Relaxed point defects in Li2ZnSiTeSe3 (Pmn21)

Each is one defect in a periodic cell, named by the atoms that it adds and removes. Nearby atoms may have rearranged, and its site needn't be the most stable one. Unless it was free, the lattice is the bulk crystal's, which may come from another functional.

Zn in place of one Se atom (Li12Se17Si6Te6Zn7, charge -3, atomic moments summing to 0.4 μB), loosely relaxed in r2SCAN+rVV10:
48
Lattice="0 7.1636 -6.7595 7.8129 0 -6.7595 -7.8129 -7.1636 -6.7595" pbc="T T T"
Se 0.061 0.99 -17.766
Si 0.016 -1.15 -16.989
Li 1.665 2.445 -16.142
Se -3.944 -1.068 -14.637
Te 0.023 -1.067 -14.52
Zn 0.047 1.603 -13.608
Zn 0.053 -5.984 -13.502
Li -2.112 -2.325 -13.533
Si -4.045 1.016 -13.474
Li 5.617 4.637 -13.462
Li 2.108 -2.395 -13.419
Zn 2.353 2.268 -13.312
Te 3.831 1.398 -11.182
Te -3.902 -6.017 -11.14
Se -0.058 0.848 -11.051
Se -1.891 -2.397 -10.981
Se -5.944 -2.326 -10.969
Se 1.727 4.699 -10.976
Se 6.028 4.784 -10.987
Se 1.8 -2.45 -10.825
Te -3.933 1.368 -10.509
Zn 3.86 5.835 -10.257
Si -0.064 -1.221 -10.221
Zn 3.751 -0.946 -10.203
Li -6.032 -4.72 -10.073
Li -1.816 -4.773 -10.022
Zn -3.904 -1.198 -10.037
Li 1.716 2.303 -9.969
Li 5.948 2.419 -10.043
Li -1.606 2.492 -9.978
Si -3.764 1.326 -7.897
Te -0.013 -1.409 -7.709
Se 3.944 -0.913 -7.682
Te -0.037 5.913 -7.667
Se -5.852 -4.769 -7.6
Se -3.799 -1.039 -7.629
Se -2.221 -4.837 -7.547
Se 2.053 2.328 -7.474
Se -1.679 2.351 -7.51
Se 5.802 2.391 -7.514
Si 3.951 1.201 -6.876
Zn 0.107 0.966 -6.685
Li 2.17 4.745 -6.723
Li -2.157 -2.537 -6.584
Li 2.199 -2.261 -6.63
Se -0.023 0.943 -4.217
Se -1.938 -2.294 -4.077
Si -0.046 -1.18 -3.419

Zn in place of one Te atom (Li12Se18Si6Te5Zn7, charge -2), loosely relaxed in r2SCAN+rVV10:
48
Lattice="0 7.1636 -6.7595 7.8129 0 -6.7595 -7.8129 -7.1636 -6.7595" pbc="T T T"
Se 0.062 0.974 -17.769
Si 0.093 -1.134 -16.971
Li 1.8 2.618 -16.509
Te 0.36 -0.976 -14.509
Se -3.989 -1.071 -14.338
Si 4.086 1.126 -14.122
Li -1.892 -2.354 -13.761
Zn -0.245 1.443 -13.601
Si -4.17 1.048 -13.494
Zn -0.154 -6.113 -13.445
Li 5.535 4.565 -13.381
Te 3.916 1.295 -11.441
Se -1.77 -2.413 -11.284
Se -0.006 1.008 -11.228
Te -3.773 -5.874 -11.118
Se 1.943 -2.311 -11.095
Te -3.979 1.174 -10.983
Se -5.915 -2.434 -10.859
Se 1.867 4.804 -10.795
Se 6 4.855 -10.786
Si -0.002 -1.161 -10.403
Zn -3.707 -1.31 -10.174
Zn 3.839 -0.972 -10.223
Li 1.823 2.3 -10.094
Li 5.966 2.352 -10.142
Zn 3.885 6.095 -10.054
Li -5.962 -4.814 -9.954
Li -1.701 2.371 -9.983
Li -1.565 -4.557 -9.931
Zn -0.32 -1.133 -8.077
Se 0.577 -3.615 -7.757
Se -3.095 -1.214 -7.782
Se 3.783 -0.992 -7.676
Se -2.479 -4.923 -7.575
Se 5.733 2.276 -7.624
Te -0.077 5.795 -7.563
Se -1.66 2.249 -7.484
Se 2.011 2.222 -7.52
Se -5.98 -4.891 -7.438
Si 3.886 1.14 -6.877
Li -5.246 -2.429 -6.846
Zn 0.105 0.643 -6.585
Li 2.104 4.554 -6.605
Li 1.676 -1.794 -6.484
Li -1.551 -2.865 -6.435
Se 0.054 0.907 -4.087
Se -1.853 -2.344 -4.029
Si 0.003 -1.21 -3.302

Zn in place of one Te atom (Li12Se18Si6Te5Zn7, charge -1, atomic moments summing to 0.5 μB), relaxed in r2SCAN+rVV10:
48
Lattice="0 7.1636 -6.7595 7.8129 0 -6.7595 -7.8129 -7.1636 -6.7595" pbc="T T T"
Se 0.065 0.979 -17.761
Si 0.105 -1.128 -16.959
Li 1.754 2.637 -16.484
Te 0.39 -0.944 -14.492
Se -3.986 -1.1 -14.32
Si 4.025 1.11 -14.069
Li -1.864 -2.336 -13.726
Zn -0.314 1.439 -13.623
Si -4.199 1.019 -13.498
Zn -0.16 -6.119 -13.434
Li 5.569 4.556 -13.356
Te 3.974 1.299 -11.416
Se -1.732 -2.36 -11.226
Se 0.029 1.065 -11.24
Te -3.767 -5.868 -11.114
Se 1.948 -2.274 -11.04
Te -3.998 1.187 -10.992
Se -5.899 -2.43 -10.84
Se 1.913 4.781 -10.789
Se 6.022 4.852 -10.776
Si 0.039 -1.076 -10.421
Zn -3.72 -1.282 -10.16
Zn 3.884 -0.963 -10.198
Li 1.878 2.314 -10.119
Li 6.041 2.352 -10.14
Li -5.985 -4.835 -9.981
Li -1.72 2.365 -10.048
Zn 3.918 6.098 -10.035
Li -1.569 -4.553 -9.947
Zn -0.492 -1.209 -8.122
Se 0.506 -3.541 -7.693
Se -3.111 -1.213 -7.738
Se 3.808 -1.004 -7.665
Se -2.52 -4.952 -7.616
Se -1.713 2.222 -7.562
Se 2.033 2.203 -7.559
Se 5.742 2.286 -7.612
Te -0.072 5.795 -7.59
Se -5.996 -4.909 -7.456
Si 3.918 1.123 -6.864
Li -5.275 -2.473 -6.813
Zn 0.109 0.841 -6.699
Li 2.088 4.547 -6.589
Li 1.761 -1.838 -6.464
Li -1.662 -2.974 -6.397
Se 0.078 0.835 -4.197
Se -1.852 -2.362 -4.027
Si 0.028 -1.256 -3.329

Zn in place of one Si atom (Li12Se18Si5Te6Zn7, charge -2), loosely relaxed in r2SCAN+rVV10:
48
Lattice="0 7.1636 -6.7595 7.8129 0 -6.7595 -7.8129 -7.1636 -6.7595" pbc="T T T"
Se -0.029 0.982 -17.772
Si -0.016 -1.142 -16.965
Li 1.798 2.518 -16.863
Te 0.002 -1.197 -14.476
Se -3.902 -0.957 -14.415
Se 2.093 2.397 -14.352
Si 3.911 1.177 -13.651
Si -3.91 1.172 -13.614
Zn 0.004 -6.067 -13.482
Li -2.135 -2.457 -13.434
Li 2.183 -2.431 -13.446
Zn 0.017 1.235 -13.433
Li 5.668 4.691 -13.434
Te -3.91 -5.905 -11.132
Se -0.02 1.133 -11.075
Te -3.938 1.218 -11.132
Te 3.915 1.299 -11.145
Se -1.977 -2.436 -11.016
Se 2.017 -2.388 -11.021
Se -6.006 -2.338 -10.91
Se 1.888 4.819 -10.873
Se 5.939 4.844 -10.905
Zn 0.007 -1.155 -10.323
Zn -3.828 -1.197 -10.188
Zn 3.846 -1.127 -10.181
Li -6.04 -4.715 -10.056
Li -1.819 -4.667 -10.063
Li -1.787 2.444 -10.09
Li 1.738 2.422 -10.069
Li 6.045 2.439 -10.074
Zn 3.891 6.06 -10.114
Te -0.003 -1.396 -7.705
Se 3.922 -0.964 -7.663
Se -3.888 -0.938 -7.689
Te 0.021 5.862 -7.702
Se -5.792 -4.844 -7.56
Se -2.108 -4.783 -7.564
Se 5.769 2.311 -7.57
Se -2.01 2.306 -7.542
Se 2.042 2.306 -7.533
Si 3.907 1.148 -6.872
Zn 0.005 0.93 -6.751
Li -2.135 -2.403 -6.609
Li 2.129 -2.408 -6.631
Li 2.182 4.692 -6.643
Se 0.016 0.956 -4.237
Se -1.844 -2.303 -4.11
Si 0.018 -1.171 -3.454

Zn in place of one Si atom (Li12Se18Si5Te6Zn7, charge -1, atomic moments summing to 0.6 μB), loosely relaxed in r2SCAN+rVV10:
48
Lattice="0 7.1636 -6.7595 7.8129 0 -6.7595 -7.8129 -7.1636 -6.7595" pbc="T T T"
Se 0.033 0.983 -17.773
Si 0.005 -1.143 -16.974
Li 1.868 2.497 -16.888
Te 0.05 -1.205 -14.483
Se -3.884 -0.966 -14.419
Se 2.1 2.369 -14.387
Si -3.892 1.165 -13.638
Si 3.915 1.172 -13.644
Zn 0 -6.068 -13.477
Li -2.106 -2.477 -13.453
Zn 0.005 1.238 -13.507
Li 2.234 -2.449 -13.448
Li 5.608 4.722 -13.418
Te -3.907 -5.908 -11.131
Se -0.033 1.144 -11.132
Te -3.83 1.201 -11.149
Te 3.838 1.28 -11.142
Se -1.966 -2.453 -11.023
Se 2.007 -2.401 -11.013
Se -5.988 -2.351 -10.909
Se 1.869 4.833 -10.85
Se 5.951 4.856 -10.901
Zn -0.003 -1.154 -10.411
Zn -3.843 -1.231 -10.211
Zn 3.837 -1.142 -10.161
Li -1.784 -4.692 -10.099
Li 5.991 2.449 -10.074
Zn 3.9 6.061 -10.113
Li -6.041 -4.723 -10.041
Li -1.741 2.508 -10.018
Li 1.686 2.467 -10.017
Te -0.021 -1.297 -7.768
Se -3.792 -0.951 -7.697
Se 3.801 -0.98 -7.653
Te -0.016 5.862 -7.689
Se -2.099 -4.778 -7.608
Se 5.75 2.277 -7.577
Se -5.781 -4.853 -7.544
Se -2.016 2.335 -7.497
Se 2.026 2.328 -7.512
Si 3.883 1.145 -6.861
Zn 0.004 1.009 -6.705
Li -2.104 -2.469 -6.563
Li 2.051 -2.488 -6.578
Li 2.175 4.712 -6.642
Se -0.018 0.974 -4.217
Se -1.852 -2.289 -4.095
Si 0.007 -1.151 -3.43

Si in place of one Se atom (Li12Se17Si7Te6Zn6, charge -2), relaxed in r2SCAN+rVV10:
48
Lattice="0 7.1636 -6.7595 7.8129 0 -6.7595 -7.8129 -7.1636 -6.7595" pbc="T T T"
Se -0.093 0.926 -17.828
Si -0.024 -1.18 -16.985
Li 1.624 2.505 -16.934
Te -0.008 -1.176 -14.515
Si 2.252 2.648 -14.51
Se -3.936 -0.988 -14.395
Si 3.833 1.258 -13.757
Zn 0.453 1.365 -13.706
Si -3.893 1.154 -13.588
Zn -0.001 -6.085 -13.521
Li 2.138 -2.415 -13.535
Li -2.099 -2.388 -13.427
Li 5.537 4.547 -13.448
Te 3.904 1.257 -11.166
Te -3.919 -5.877 -11.114
Se -0.06 0.946 -11.112
Te -4.024 1.302 -11.079
Se 1.836 -2.289 -11.021
Se -5.972 -2.347 -10.915
Se -1.879 -2.323 -10.92
Se 5.928 4.799 -10.913
Se 1.845 4.801 -10.844
Si -0.002 -1.133 -10.267
Zn 3.869 -1.075 -10.125
Li 1.737 2.341 -10.086
Li 5.999 2.392 -10.064
Zn 3.897 6.053 -10.103
Li -6.077 -4.728 -10.03
Li -1.784 -4.695 -9.992
Zn -3.915 -1.083 -10.037
Li -1.801 2.381 -10.03
Te 0.043 -1.361 -7.759
Te -0.086 5.836 -7.684
Se -3.827 -1.007 -7.614
Se 3.904 -0.921 -7.628
Se -5.795 -4.864 -7.535
Se -2.07 -4.865 -7.526
Se -1.893 2.232 -7.539
Se 2.063 2.332 -7.536
Se 5.794 2.378 -7.536
Si 3.938 1.197 -6.864
Li -2.105 -2.506 -6.66
Zn 0.044 1.008 -6.748
Li 2.107 4.713 -6.661
Li 2.197 -2.344 -6.548
Se -0.002 0.91 -4.241
Se -1.876 -2.359 -4.127
Si -0.024 -1.205 -3.424

Si in place of one Te atom (Li12Se18Si7Te5Zn6, charge -2), relaxed in r2SCAN+rVV10:
48
Lattice="0 7.1636 -6.7595 7.8129 0 -6.7595 -7.8129 -7.1636 -6.7595" pbc="T T T"
Se -0.008 1.009 -17.79
Si 0.008 -1.118 -16.998
Li 1.747 2.59 -16.771
Te -0.003 -1.124 -14.505
Se -3.916 -0.936 -14.412
Se 2.049 2.504 -14.264
Si 3.883 1.2 -13.655
Si -3.918 1.199 -13.614
Zn 0.014 -6.07 -13.506
Li -2.104 -2.422 -13.52
Li 2.13 -2.415 -13.511
Zn 0.004 1.286 -13.436
Li 5.681 4.631 -13.444
Te -3.852 -5.86 -11.143
Se -1.849 -2.303 -11.055
Te -3.967 1.283 -11.119
Te 3.897 1.289 -11.136
Se 1.867 -2.294 -11.045
Se -0.031 0.951 -10.997
Se -5.961 -2.328 -10.904
Se 1.871 4.8 -10.883
Se 5.957 4.86 -10.904
Zn -3.809 -1.129 -10.154
Li -6.072 -4.769 -10.118
Zn 3.836 -1.12 -10.148
Li 6.084 2.405 -10.127
Zn 3.875 6.086 -10.128
Li -1.758 -4.582 -10.007
Si 0.006 -1.19 -10.009
Li -1.792 2.405 -10.035
Li 1.736 2.394 -10.032
Si -0.02 -1.626 -7.821
Se 3.967 -0.957 -7.654
Se -3.918 -0.933 -7.684
Te 0.021 5.852 -7.708
Se -5.798 -4.834 -7.587
Se 5.81 2.334 -7.591
Se -2.109 -4.709 -7.5
Se -2.012 2.247 -7.527
Se 2.054 2.274 -7.526
Zn -0.001 0.521 -6.957
Si 3.932 1.177 -6.9
Li 2.07 -2.238 -6.664
Li 2.179 4.655 -6.661
Li -2.087 -2.283 -6.646
Se 0.009 0.89 -4.342
Se -1.869 -2.351 -4.113
Si -0.003 -1.178 -3.463

Si in place of one Li atom (Li11Se18Si7Te6Zn6, charge +3), loosely relaxed in r2SCAN+rVV10:
48
Lattice="0 7.1636 -6.7595 7.8129 0 -6.7595 -7.8129 -7.1636 -6.7595" pbc="T T T"
Se 0.032 1.133 -17.703
Si 0.047 -1.164 -16.945
Si 1.857 2.307 -16.849
Te 0.04 -1.422 -14.477
Se 2.019 2.196 -14.5
Se -3.899 -0.91 -14.399
Zn -0.043 -5.93 -13.746
Si 4.024 1.065 -13.716
Si -3.981 1.2 -13.682
Li -2.192 -2.471 -13.46
Zn -0.269 0.872 -13.468
Li 5.717 4.762 -13.471
Li 2.23 -2.427 -13.329
Te 3.731 1.233 -11.253
Te -3.889 -5.819 -11.175
Se -5.949 -2.255 -10.998
Se -0.054 0.76 -11.021
Te -3.818 1.339 -11.04
Se 5.973 5.043 -10.982
Se -1.955 -2.398 -10.943
Se 1.903 4.858 -10.93
Se 1.824 -2.626 -10.802
Li 5.919 2.542 -10.216
Li -6.054 -4.664 -10.1
Si -0.15 -1.319 -10.123
Zn -3.946 -1.182 -10.103
Li 1.672 2.473 -10.071
Zn 3.868 6.159 -10.134
Zn 4.221 -1.001 -10.042
Li -1.865 -4.669 -9.933
Li -1.592 2.527 -9.94
Te 0.009 -1.364 -7.667
Se -3.848 -1.047 -7.686
Se 3.918 -0.955 -7.662
Se 5.705 2.383 -7.663
Te 0.037 5.949 -7.731
Se 2.02 2.319 -7.597
Se -5.771 -4.719 -7.535
Se -2 2.327 -7.522
Se -2.077 -4.818 -7.449
Si 3.895 1.188 -6.909
Li 2.204 -2.482 -6.692
Zn 0.071 1.064 -6.721
Li 2.153 4.695 -6.748
Li -2.115 -2.451 -6.59
Se -0.034 1.011 -4.27
Se -1.759 -2.333 -4.144
Si 0.073 -1.101 -3.47

Si in place of one Zn atom (Li12Se18Si7Te6Zn5, charge +2), loosely relaxed in r2SCAN+rVV10:
48
Lattice="0 7.1636 -6.7595 7.8129 0 -6.7595 -7.8129 -7.1636 -6.7595" pbc="T T T"
Se 0.001 0.936 -17.946
Si 0.005 -1.254 -17.059
Li 1.762 2.535 -16.823
Te -0.019 -1.152 -14.584
Se -3.933 -0.999 -14.398
Se 2.064 2.388 -14.332
Si -3.907 1.087 -13.554
Si 3.916 1.181 -13.636
Si 0.005 -6.128 -13.506
Li 2.084 -2.361 -13.464
Zn 0.006 1.217 -13.519
Li -2.072 -2.409 -13.449
Li 5.63 4.645 -13.41
Te -3.87 -5.888 -11.094
Se -0.032 0.979 -11.067
Te -3.942 1.286 -11.093
Te 3.902 1.333 -11.137
Se -1.863 -2.313 -10.963
Se 1.862 -2.302 -10.977
Se -5.921 -2.371 -10.907
Se 1.847 4.823 -10.851
Se 5.935 4.799 -10.926
Si -0.001 -1.147 -10.281
Zn 3.864 -1.046 -10.158
Li -6.07 -4.745 -10.078
Li -1.767 -4.643 -10.056
Zn -3.873 -1.096 -10.087
Li 1.734 2.404 -10.063
Li 6.079 2.419 -10.091
Li -1.771 2.452 -10.075
Zn 3.898 6.053 -10.113
Te 0.014 -1.314 -7.785
Se 3.932 -0.996 -7.661
Te -0.002 5.916 -7.699
Se -2.185 -4.788 -7.558
Se -3.897 -0.956 -7.636
Se -2.018 2.319 -7.581
Se 2.154 2.321 -7.564
Se -5.947 -4.92 -7.49
Se 5.938 2.233 -7.499
Zn 0.021 1.066 -6.822
Si 3.91 1.072 -6.809
Li -2.134 -2.404 -6.619
Li 2.144 -2.437 -6.619
Li 2.18 4.662 -6.617
Se 0.013 0.982 -4.327
Se -1.86 -2.296 -4.102
Si -0.001 -1.117 -3.543

Zn in place of one Li atom (Li23Se36Si12Te12Zn13, charge +1), relaxed in r2SCAN+rVV10:
96
Lattice="-7.8129 -7.1636 -6.7595 7.8129 -7.1636 -6.7595 0 -14.3271 6.7595" pbc="T T T"
Se -0.005 -13.311 -10.994
Si 0.029 -15.494 -10.203
Zn 1.872 -11.999 -10.089
Li -1.813 -11.872 -10.004
Te -0.004 -22.801 -7.746
Te 0.024 -15.618 -7.718
Te -0.012 -8.479 -7.728
Se -3.896 -15.304 -7.638
Se 3.92 -15.315 -7.643
Se 2.036 -12.011 -7.615
Se 3.91 -8.155 -7.635
Se -3.916 -8.125 -7.635
Se -2.043 -19.165 -7.541
Se 2.044 -19.174 -7.529
Se -2.057 -11.99 -7.521
Si 3.94 -13.183 -6.889
Zn -0.006 -27.533 -6.765
Zn -0.005 -20.414 -6.757
Si -3.914 -13.177 -6.849
Li -2.14 -16.793 -6.652
Zn -0.053 -13.239 -6.727
Li -5.68 -9.616 -6.666
Li 2.142 -9.621 -6.668
Li 5.687 -9.612 -6.659
Li 2.161 -16.803 -6.643
Li -2.16 -9.617 -6.648
Te 3.897 -20.274 -4.363
Te -3.892 -20.215 -4.37
Te -3.913 -13.07 -4.356
Te 3.891 -13.033 -4.404
Te 3.913 -5.902 -4.366
Se 0.032 -20.619 -4.273
Se -0.003 -13.371 -4.27
Se 0.006 -6.221 -4.275
Te -3.806 -5.897 -4.349
Se -1.897 -23.863 -4.155
Se -5.955 -16.685 -4.152
Se -1.853 -16.693 -4.152
Se 1.865 -16.683 -4.151
Se 5.942 -16.671 -4.156
Se -5.933 -9.484 -4.154
Se -1.851 -9.516 -4.155
Se 1.867 -9.528 -4.163
Se 5.985 -9.463 -4.16
Se 1.859 -23.947 -4.119
Si -0.041 -22.727 -3.457
Si 0.001 -15.508 -3.487
Si 0.014 -8.345 -3.477
Zn -3.934 -22.59 -3.359
Zn -3.905 -15.459 -3.357
Zn 3.903 -15.428 -3.374
Zn 3.95 -22.638 -3.331
Li -6.042 -19.062 -3.273
Li -1.73 -19.09 -3.287
Li 1.766 -19.077 -3.285
Li 6.026 -19.063 -3.288
Li -6.051 -11.896 -3.277
Li -1.773 -11.905 -3.272
Li 1.754 -11.899 -3.268
Li 6.04 -11.876 -3.292
Zn -3.878 -8.313 -3.334
Zn 3.894 -8.277 -3.344
Li -1.679 -4.69 -3.258
Li 1.776 -4.739 -3.279
Te 0.004 -15.616 -0.991
Te 0.008 -8.455 -0.983
Te 0.001 -1.271 -0.979
Se -3.907 -15.316 -0.886
Se 3.902 -15.296 -0.902
Se -2.04 -19.161 -0.765
Se 2.049 -19.167 -0.777
Se 5.76 -19.156 -0.774
Se -2.051 -12.005 -0.767
Se 2.048 -11.993 -0.773
Se -2.03 -4.83 -0.785
Se 2.046 -4.832 -0.773
Se -5.763 -19.139 -0.746
Si -3.906 -20.322 -0.122
Si 3.907 -20.344 -0.102
Si -3.907 -13.189 -0.103
Si 3.907 -13.172 -0.108
Zn 0.02 -20.408 0.016
Zn 0.004 -13.235 0.018
Zn 0.023 -6.081 0.035
Li -5.671 -16.762 0.11
Li -2.13 -16.768 0.094
Li 2.143 -16.775 0.098
Li 5.657 -16.772 0.09
Li -2.12 -9.63 0.106
Li 2.149 -9.618 0.106
Se -0.001 -13.363 2.495
Se -0.012 -6.211 2.501
Se -1.839 -16.679 2.599
Se 1.859 -16.679 2.61
Si 0.009 -15.487 3.279
Si -0.003 -8.347 3.276

Li in place of one Zn atom (Li25Se36Si12Te12Zn11, charge -1), relaxed in r2SCAN+rVV10:
96
Lattice="-7.8129 -7.1636 -6.7595 7.8129 -7.1636 -6.7595 0 -14.3271 6.7595" pbc="T T T"
Se -0.005 -13.363 -11.005
Si -0.001 -15.449 -10.232
Li -1.766 -11.901 -10.065
Li 1.756 -11.901 -10.065
Te -0.001 -22.756 -7.778
Te 0 -8.464 -7.765
Te -0.001 -15.623 -7.73
Se -3.91 -15.267 -7.679
Se 3.911 -15.267 -7.681
Se -2.048 -19.126 -7.565
Se 2.043 -19.126 -7.565
Se -2.049 -11.973 -7.55
Se 2.045 -11.973 -7.55
Si -3.913 -13.141 -6.887
Si 3.91 -13.141 -6.887
Li 0.008 -27.357 -6.771
Zn -0.002 -20.371 -6.773
Zn -0.002 -13.224 -6.775
Li -2.156 -16.749 -6.676
Li 2.155 -16.747 -6.676
Li -2.154 -9.587 -6.683
Li 2.155 -9.587 -6.683
Li -5.709 -9.528 -6.694
Li 5.711 -9.53 -6.694
Te -3.909 -20.197 -4.396
Te 3.901 -20.197 -4.396
Te -3.905 -13.039 -4.389
Te 3.901 -13.04 -4.389
Te -3.894 -5.857 -4.408
Te 3.888 -5.86 -4.408
Se -0.005 -20.521 -4.297
Se -0.004 -13.342 -4.294
Se -0.004 -6.19 -4.272
Se -1.865 -23.822 -4.173
Se 1.862 -23.822 -4.172
Se -5.958 -16.652 -4.192
Se -1.86 -16.65 -4.173
Se 1.857 -16.652 -4.172
Se 5.956 -16.651 -4.191
Se -5.959 -9.486 -4.165
Se -1.862 -9.489 -4.175
Se 1.86 -9.491 -4.174
Se 5.957 -9.484 -4.165
Si -0.002 -22.653 -3.504
Si -0.001 -15.467 -3.503
Si -0.001 -8.318 -3.504
Zn -3.919 -22.585 -3.374
Zn 3.918 -22.584 -3.373
Zn -3.912 -15.421 -3.382
Zn 3.911 -15.421 -3.382
Zn -3.922 -8.237 -3.406
Zn 3.921 -8.239 -3.403
Li -6.051 -19.049 -3.3
Li -1.765 -19.039 -3.301
Li 1.754 -19.041 -3.3
Li 6.038 -19.047 -3.297
Li -6.047 -11.865 -3.311
Li -1.77 -11.87 -3.307
Li 1.763 -11.872 -3.308
Li 6.039 -11.863 -3.311
Li -1.773 -4.692 -3.297
Li 1.765 -4.693 -3.298
Te 0 -15.558 -1.008
Te 0 -8.418 -1.007
Te 0.001 -1.194 -1.028
Se -3.889 -22.418 -0.912
Se 3.891 -22.419 -0.91
Se -5.632 -19.053 -0.851
Se -3.899 -15.262 -0.914
Se 3.9 -15.264 -0.913
Se -1.969 -19.14 -0.798
Se 1.97 -19.141 -0.798
Se 5.639 -19.059 -0.846
Se -2.05 -11.955 -0.805
Se 2.046 -11.956 -0.806
Se -2.051 -4.782 -0.785
Se 2.048 -4.782 -0.785
Si -3.873 -20.264 -0.158
Si 3.875 -20.265 -0.16
Si -3.907 -13.134 -0.13
Si 3.904 -13.136 -0.13
Zn 0 -20.404 0.01
Zn -0.001 -13.182 0.02
Zn -0.002 -6.024 -0.013
Li -2.134 -16.76 0.059
Li 2.134 -16.761 0.059
Li -5.65 -16.737 0.081
Li 5.652 -16.743 0.081
Li -2.141 -9.577 0.069
Li 2.141 -9.577 0.068
Se -0.007 -13.357 2.463
Se -0.005 -6.178 2.467
Se -1.865 -16.651 2.556
Se 1.862 -16.652 2.556
Si -0.001 -8.31 3.246
Si -0.002 -15.494 3.286
